Relaxed crystal structures

GeS2 (P42/nmc), relaxed in r2SCAN+rVV10:
{"group": "P4_2/nmc", "origin": 1, "cell": {"a": 7.074, "c": 10.921}, "sites": [["Ge", "8g", 0, 0.2473, 0.1115], ["S", "4c", 0, 0, 0.2402], ["S", "4d", 0, 0.5, 0.2348], ["S", "8f", 0.2622, 0.2622, 0]]}
